Relaxed crystal structures

CdGa4As4Se (R3m), relaxed in r2SCAN:
{"group": "R3m", "cell": {"a": 4.042, "c": 50.452}, "sites": [["Cd", "3a", 0, 0, 0], ["Ga", "3a", 0, 0, 0.1964], ["Ga", "3a", 0, 0, 0.4004], ["Ga", "3a", 0, 0, 0.5941], ["Ga", "3a", 0, 0, 0.7984], ["As", "3a", 0, 0, 0.0513], ["As", "3a", 0, 0, 0.2453], ["As", "3a", 0, 0, 0.4493], ["As", "3a", 0, 0, 0.8473], ["Se", "3a", 0, 0, 0.6422]]}

Cd2ZnTe2Se (Imm2), relaxed in r2SCAN:
{"group": "Imm2", "cell": {"a": 4.403, "b": 13.368, "c": 6.25}, "sites": [["Zn", "2a", 0, 0, 0], ["Cd", "4d", 0, 0.3441, 0.9681], ["Te", "4d", 0, 0.1585, 0.7482], ["Se", "2b", 0, 0.5, 0.7037]]}
